Relaxed point defects in Cu2ZnSnTe2Se2 (C2)

Each is one defect in a periodic cell, named by the atoms that it adds and removes. Nearby atoms may have rearranged, and its site needn't be the most stable one. Unless it was free, the lattice is the bulk crystal's, which may come from another functional.

One interstitial Na atom (Cu32NaSe32Sn16Te32Zn16, atomic moments summing to 0.7 μB), relaxed in r2SCAN+rVV10:
129
Lattice="15.741 0 -5.2363 5.2267 11.7637 -10.509 -5.2267 11.7637 10.509" pbc="T T T"
Sn 19.664 11.64 -13.129
Se 17.575 10.264 -12.437
Cu 15.803 11.828 -11.985
Te 13.874 10.402 -11.07
Zn 18.358 8.954 -10.506
Zn 11.75 11.847 -10.456
Te 16.251 7.46 -9.964
Te 9.668 10.347 -9.951
Te 16.246 13.331 -9.96
Cu 14.349 8.894 -9.065
Cu 7.771 11.77 -9.03
Cu 14.33 14.721 -9.019
Se 12.582 7.331 -8.577
Se 5.992 10.226 -8.55
Se 12.554 13.166 -8.532
Sn 17.06 5.797 -7.897
Sn 10.483 8.704 -7.894
Sn 17.056 11.662 -7.892
Sn 10.476 14.593 -7.893
Sn 17.044 17.501 -7.866
Se 8.349 7.343 -7.265
Se 14.982 4.394 -7.206
Se 14.969 10.275 -7.192
Se 8.397 13.192 -7.192
Se 14.952 16.127 -7.167
Cu 13.233 5.959 -6.732
Cu 6.575 8.847 -6.684
Cu 13.172 11.775 -6.679
Cu 6.62 14.723 -6.693
Cu 13.17 17.657 -6.681
Te 11.312 4.501 -5.876
Te 4.674 7.4 -5.789
Te 11.254 10.341 -5.782
Te 4.698 13.295 -5.802
Te 11.249 16.23 -5.784
Zn 9.14 6.073 -5.396
Zn 9.183 17.784 -5.25
Zn 9.185 11.889 -5.249
Zn 2.618 14.813 -5.239
Zn 15.737 20.701 -5.242
Te 13.76 1.492 -4.776
Te 7.1 4.476 -4.685
Te 13.657 7.459 -4.712
Te 7.088 10.379 -4.705
Te 13.641 13.319 -4.696
Te 7.09 16.269 -4.71
Te 13.641 19.2 -4.695
Cu 11.988 2.945 -3.85
Cu 5.179 5.887 -3.793
Cu 11.728 8.832 -3.782
Cu 5.164 11.782 -3.797
Cu 11.727 14.728 -3.778
Cu 5.171 17.67 -3.793
Cu 11.733 20.619 -3.78
Se 10.089 1.449 -3.351
Se 3.383 4.358 -3.299
Na 9.806 4.367 -3.287
Se 9.95 7.279 -3.293
Se 3.389 10.236 -3.299
Se 9.956 13.175 -3.288
Se 3.399 16.118 -3.299
Se 9.955 19.073 -3.29
Sn 7.854 8.694 -2.632
Sn 14.438 11.653 -2.624
Sn 7.875 14.589 -2.639
Sn 7.874 20.495 -2.645
Sn 7.657 2.537 -2.536
Se 5.79 19.091 -1.95
Se 12.397 4.396 -1.923
Se 5.77 7.309 -1.94
Se 12.347 10.257 -1.94
Se 5.787 13.198 -1.949
Se 12.352 16.149 -1.935
Se 5.473 1.274 -1.823
Cu 3.882 2.996 -1.404
Cu 4 8.846 -1.443
Cu 10.563 11.777 -1.436
Cu 4.002 14.718 -1.445
Cu 10.567 17.674 -1.441
Cu 3.99 20.587 -1.447
Cu 10.604 5.958 -1.294
Te 2.071 19.162 -0.55
Te 2.022 1.512 -0.512
Te 8.604 4.453 -0.51
Te 2.078 7.422 -0.541
Te 8.645 10.342 -0.543
Te 2.081 13.292 -0.546
Te 8.647 16.245 -0.544
Zn 0.023 3.119 -0.015
Zn 6.564 6.005 0.003
Zn 0.014 8.974 -0.011
Zn 13.125 8.951 -0.003
Zn 6.569 11.884 -0.011
Zn 0.002 14.822 0.003
Zn 13.129 14.836 0.005
Zn 6.572 17.784 -0.011
Te 4.475 10.384 0.546
Te 11.038 13.32 0.549
Te 4.479 16.272 0.531
Te 4.453 4.514 0.562
Te 11.036 7.483 0.625
Cu 2.53 17.636 1.431
Cu 2.546 5.931 1.479
Cu 9.068 8.852 1.479
Cu 2.556 11.787 1.462
Cu 9.127 14.738 1.458
Se 7.361 13.175 1.941
Se 0.784 4.364 1.968
Se 7.327 7.28 1.971
Se 0.781 10.242 1.962
Se 0.769 16.097 1.967
Sn -1.268 5.812 2.606
Sn 5.26 8.708 2.623
Sn 11.818 11.654 2.625
Sn 5.257 14.561 2.579
Sn -1.298 17.534 2.611
Se 3.162 7.337 3.327
Se 9.748 10.242 3.314
Se 3.174 13.195 3.315
Cu 1.397 8.881 3.838
Cu 7.944 11.743 3.76
Cu 1.395 14.719 3.83
Te -0.521 7.435 4.724
Te 6.035 10.348 4.713
Te -0.536 13.292 4.721
Zn 4.006 11.923 5.271
Te 1.875 10.432 5.814
Cu -0.113 11.748 6.708
Se -1.872 10.2 7.21

One interstitial Fe atom (Cu12FeSe12Sn6Te12Zn6, charge +2, atomic moments summing to 3.7 μB), loosely relaxed in r2SCAN+rVV10:
49
Lattice="-3.9505 8.8227 -5.2636 3.9505 8.8227 5.2636 5.2267 0 -10.509" pbc="T T T"
Se 2.106 7.238 -13.85
Cu 2.656 5.858 -11.981
Cu 2.649 11.77 -12.045
Te 0.694 10.374 -11.131
Te 3.121 7.469 -10.066
Te 3.131 13.26 -10.007
Cu 1.255 8.859 -9.036
Se -0.556 7.333 -8.657
Se 6.04 4.368 -8.637
Se 6.005 10.277 -8.578
Fe 3.913 3.266 -7.914
Sn 3.915 5.972 -7.9
Sn 3.918 11.642 -7.899
Sn 3.919 17.338 -7.901
Se 1.836 10.271 -7.217
Se 1.797 4.37 -7.15
Cu -0.036 5.994 -6.76
Cu 6.579 8.851 -6.771
Cu 0.052 11.79 -6.71
Te -1.821 10.313 -5.821
Te 4.707 13.264 -5.791
Te 4.719 7.463 -5.739
Zn 2.61 8.982 -5.263
Zn 2.606 14.772 -5.277
Zn 2.505 3.054 -5.141
Te 0.555 7.412 -4.736
Te 7.141 10.359 -4.667
Te 0.509 13.295 -4.714
Cu 5.183 5.856 -3.819
Cu -1.377 8.805 -3.821
Cu 5.205 11.776 -3.749
Se 3.393 4.352 -3.294
Se 3.393 10.236 -3.298
Sn 1.304 5.756 -2.645
Sn 1.309 11.643 -2.641
Sn 1.304 17.509 -2.645
Se -0.78 4.351 -1.987
Se 5.73 7.241 -1.954
Se -0.774 10.23 -1.991
Cu 3.989 8.809 -1.469
Te 2.06 7.411 -0.556
Te 2.099 13.299 -0.572
Zn 0.1 3.053 -0.135
Zn 0.013 8.983 -0.021
Zn -0.001 14.774 -0.02
Te 4.43 10.312 0.536
Cu 2.565 11.795 1.423
Cu 2.644 5.992 1.466
Se 3.165 7.332 3.361

One interstitial Fe atom (Cu12FeSe12Sn6Te12Zn6, charge +4, atomic moments summing to 3.7 μB), loosely relaxed in r2SCAN+rVV10:
49
Lattice="-3.9505 8.8227 -5.2636 3.9505 8.8227 5.2636 5.2267 0 -10.509" pbc="T T T"
Se 2.122 7.243 -13.835
Cu 2.684 5.857 -11.972
Cu 2.669 11.766 -12.038
Te 0.711 10.373 -11.119
Te 3.148 7.483 -10.08
Te 3.159 13.273 -10.022
Cu 1.275 8.85 -9.029
Se 6.064 4.377 -8.63
Se -0.531 7.331 -8.645
Se 6.023 10.275 -8.583
Fe 3.944 3.252 -7.918
Sn 3.934 5.986 -7.9
Sn 3.941 11.682 -7.899
Sn 3.94 17.375 -7.897
Se 1.815 4.386 -7.171
Se 1.858 10.272 -7.223
Cu 6.595 8.844 -6.785
Cu -0.022 5.982 -6.749
Cu 0.072 11.777 -6.713
Te -1.8 10.312 -5.806
Te 4.721 13.275 -5.783
Te 4.729 7.475 -5.731
Zn 2.63 9.018 -5.26
Zn 2.633 14.815 -5.281
Zn 2.521 3.084 -5.149
Te 0.588 7.416 -4.753
Te 7.167 10.365 -4.694
Te 0.551 13.303 -4.74
Cu 5.191 5.853 -3.835
Cu -1.35 8.788 -3.812
Cu 5.223 11.774 -3.764
Se 3.419 4.349 -3.291
Se 3.412 10.252 -3.291
Sn 1.327 5.78 -2.647
Sn 1.33 11.679 -2.644
Sn 1.328 17.529 -2.647
Se -0.767 4.351 -2.002
Se 5.755 7.241 -1.972
Se -0.752 10.246 -2.006
Cu 4.003 8.79 -1.486
Te 2.097 13.307 -0.552
Te 2.067 7.414 -0.547
Zn 0.134 3.08 -0.149
Zn 0.028 9.019 -0.035
Zn 0.012 14.821 -0.018
Te 4.454 10.316 0.507
Cu 2.582 11.782 1.418
Cu 2.666 5.979 1.45
Se 3.182 7.332 3.343

One interstitial Fe atom (Cu12FeSe12Sn6Te12Zn6, atomic moments summing to 2.2 μB), loosely relaxed in r2SCAN+rVV10:
49
Lattice="-3.9505 8.8227 -5.2636 3.9505 8.8227 5.2636 5.2267 0 -10.509" pbc="T T T"
Se 2.005 7.339 -13.917
Cu 2.767 5.935 -12.157
Cu 2.665 11.766 -11.969
Te 0.785 10.291 -11.044
Zn 5.191 3.087 -10.48
Zn 5.092 14.822 -10.544
Te 3.345 7.43 -10.131
Te 3.095 13.251 -9.948
Cu 1.351 8.646 -9.133
Fe 1.635 5.802 -8.793
Se 6.021 10.245 -8.566
Se 6.006 4.36 -8.538
Se -0.461 7.211 -8.539
Sn 3.889 17.547 -7.901
Sn 3.999 5.802 -7.792
Sn 3.87 11.578 -7.822
Se 1.738 10.122 -7.27
Se 1.72 4.164 -7.033
Cu 0.01 5.793 -6.669
Cu 6.606 8.912 -6.678
Cu 0.053 11.747 -6.737
Te -1.917 10.409 -5.808
Te 4.752 13.459 -5.803
Te 4.703 7.49 -5.745
Zn 2.558 8.946 -5.28
Zn 2.582 14.858 -5.262
Zn 2.683 2.911 -5.063
Te 0.523 13.306 -4.757
Te 0.503 7.394 -4.719
Te 7.034 10.431 -4.682
Cu -1.403 8.855 -3.869
Cu 5.198 5.93 -3.8
Cu 5.098 11.909 -3.81
Se 3.343 10.29 -3.352
Se 3.422 4.393 -3.28
Sn 1.269 11.675 -2.657
Sn 1.302 5.753 -2.641
Sn 1.256 17.48 -2.586
Se -0.761 4.322 -1.999
Se -0.792 10.239 -2.001
Se 5.762 7.336 -1.941
Cu 3.981 8.897 -1.499
Te 2.108 7.416 -0.577
Te 1.967 13.302 -0.535
Zn 0.165 9.095 -0.07
Te 4.471 10.326 0.56
Cu 2.551 5.9 1.433
Cu 2.556 11.769 1.405
Se 3.058 7.3 3.306

One interstitial Fe atom (Cu12FeSe12Sn6Te12Zn6, charge +1, atomic moments summing to 2.9 μB), loosely relaxed in r2SCAN+rVV10:
49
Lattice="-3.9505 8.8227 -5.2636 3.9505 8.8227 5.2636 5.2267 0 -10.509" pbc="T T T"
Se 2.117 7.203 -13.852
Cu 2.644 11.773 -12.065
Cu 2.672 5.863 -11.951
Te 0.681 10.354 -11.191
Te 3.11 7.5 -10.042
Te 3.114 13.25 -10.016
Cu 1.22 8.919 -9.081
Se 6.105 4.354 -8.666
Se -0.554 7.343 -8.667
Se 6.007 10.285 -8.572
Fe 3.922 3.394 -7.903
Sn 3.917 5.985 -7.9
Sn 3.919 11.657 -7.898
Sn 3.919 17.287 -7.898
Se 1.833 10.28 -7.222
Se 1.735 4.354 -7.134
Cu -0.044 6.017 -6.761
Cu 6.613 8.917 -6.716
Cu 0.045 11.803 -6.712
Te 4.729 7.494 -5.756
Te -1.812 10.299 -5.825
Te 4.725 13.249 -5.781
Zn 2.607 8.976 -5.278
Zn 2.613 14.749 -5.27
Zn 2.499 3.03 -5.191
Te 0.556 7.412 -4.725
Te 0.512 13.285 -4.697
Te 7.161 10.351 -4.608
Cu 5.165 5.862 -3.845
Cu -1.375 8.801 -3.81
Cu 5.2 11.77 -3.735
Se 3.383 4.332 -3.325
Se 3.389 10.224 -3.313
Sn 1.306 5.742 -2.643
Sn 1.306 11.62 -2.643
Sn 1.306 17.498 -2.641
Se -0.773 4.334 -1.966
Se -0.778 10.223 -1.978
Se 5.72 7.204 -1.945
Cu 3.987 8.803 -1.481
Te 2.056 7.416 -0.564
Te 2.096 13.29 -0.59
Zn 0.112 3.034 -0.102
Zn 0.008 8.983 -0.008
Zn -0.007 14.754 -0.021
Te 4.426 10.294 0.538
Cu 2.571 11.803 1.421
Cu 2.657 6.017 1.467
Se 3.162 7.343 3.374
